Relaxed surfaces of Si3N4 (C2/m)

Miller indices refer to the conventional cell with roughly a = 22.8 Å, b = 2.9 Å, c = 11.3 Å, beta = 118.6°. A slab's termination, or an adsorbate's site, needn't be the most stable one. Unless it was free, the lattice is the bulk crystal's, which may come from another functional.

A (11-3) slab (80 N and 60 Si atoms), relaxed in r2SCAN:
140
Lattice="11.4326 0 0 -4.8234 12.926 0 0 0 26.373" pbc="T T F"
N 6.302 7.958 6.812
Si 5.733 6.922 7.928
N -2.384 7.934 7.947
Si 7.443 8.547 7.92
N 1.639 4.793 8.142
Si -0.767 8.398 8.178
N 5.822 1.601 8.329
Si 3.25 5.076 8.296
N 4.18 6.509 8.444
N -0.09 9.84 8.36
Si 4.119 1.969 8.489
Si -0.144 5.264 8.548
N 2.297 2.008 8.592
N -1.925 5.238 8.579
N 4.25 3.798 8.696
N 0.132 7.025 8.676
N 8.71 2.324 8.898
N -3.393 12.081 8.867
N 3.942 0.329 9.014
N -0.212 3.629 9.135
Si 8.726 6.633 9.146
Si 1.433 3.318 9.205
N 6.923 6.975 9.22
N 6.931 9.567 9.182
Si 7.137 2.182 9.3
Si 2.285 0.43 9.389
Si 9.531 3.613 9.436
Si 5.486 0.142 9.608
Si -3.491 10.836 9.896
Si -0.316 10.138 10
N 6.688 3.726 10.112
Si 3.98 6.761 10.236
Si 5.018 3.9 10.277
Si 0.775 7.238 10.289
Si 6.419 8.362 10.318
N -2.016 9.878 10.393
N 6.703 0.939 10.538
N 2.343 6.526 10.474
N 0.38 11.605 10.625
N -2.166 7.043 10.73
N 4.755 8.193 10.748
N 2.01 3.655 10.855
N 0.552 8.818 10.933
N 4.687 5.424 11.027
N 2.191 0.848 11.146
N 9.221 4.198 11.122
N 4.519 2.527 11.207
N 0.157 5.843 11.196
Si 1.744 5.204 11.533
Si -2.421 8.6 11.462
N -4.132 11.359 11.474
Si 7.57 4.001 11.563
Si -1.499 5.676 11.637
Si 2.853 2.347 11.675
N 7.281 8.676 11.735
Si 5.965 1.643 11.893
Si -3.047 12.505 12.213
Si 0.096 11.811 12.334
N 7.083 5.47 12.371
Si 4.388 8.473 12.464
Si 5.369 5.601 12.613
Si 1.153 8.947 12.555
Si 6.785 10.135 12.557
N 7.006 2.775 12.675
N -1.584 11.604 12.721
N 2.74 8.297 12.782
N 5.425 0.422 12.977
N -1.721 8.793 13.033
N 5.124 9.92 13.044
N 2.343 5.377 13.155
N 0.977 10.546 13.218
N -1.803 6.003 13.329
N 5.042 7.13 13.34
N 2.718 2.574 13.396
N 0.58 7.625 13.591
N 1.137 0.222 13.698
N 4.904 4.319 13.652
Si 7.968 5.787 13.816
Si 2.167 6.976 13.818
Si -2.049 10.322 13.76
Si -1.068 7.449 13.909
Si 3.225 4.112 14.039
N -3.763 10.453 14.002
Si 6.367 3.417 14.16
Si 2.179 1.353 14.481
N 7.472 7.246 14.638
Si 5.291 0.649 14.698
Si 4.819 10.246 14.736
Si 1.576 10.719 14.84
Si -4.25 11.921 14.81
N 7.452 4.564 14.899
Si 5.741 7.323 14.911
N 3.624 0.47 15.166
N 5.953 2.149 15.227
N 3.163 10.079 15.177
N -1.366 10.498 15.346
N 5.532 11.724 15.251
N 2.768 7.104 15.44
N 1.31 12.268 15.518
N -1.435 7.729 15.625
N 5.486 8.879 15.643
N 2.94 4.317 15.748
N 1.44 2.057 15.835
N 0.977 9.397 15.899
N 5.336 6.044 15.98
Si 8.334 7.56 16.055
Si 2.545 8.684 16.084
Si -0.659 9.161 16.137
Si -1.697 12.023 16.096
N -3.368 12.197 16.261
Si 3.636 5.784 16.373
Si 6.812 5.086 16.477
Si 2.658 2.854 16.765
Si 5.222 12.309 16.937
Si 5.858 2.567 16.984
Si 1.007 0.815 17.073
N 7.822 6.356 17.191
N 7.829 8.948 17.153
Si 6.027 9.289 17.227
N 3.532 12.293 17.238
Si 1.888 12.605 17.168
N 4.202 2.667 17.359
N 10.867 0.672 17.475
N 6.713 3.842 17.506
N 3.189 8.898 17.697
N -0.93 12.124 17.677
N 5.846 0.989 17.781
Si 3.464 10.659 17.825
N 5.245 10.685 17.794
Si 4.025 1.028 17.884
N -0.859 9.413 17.929
N 2.322 1.395 18.044
N 3.41 6.082 18.013
Si 0.07 10.846 18.077
Si 4.088 7.524 18.195
N 1.681 11.129 18.231
N 5.704 7.989 18.426
Si -2.413 9 18.445
Si 7.31 7.375 18.453
N 8.451 7.965 19.561
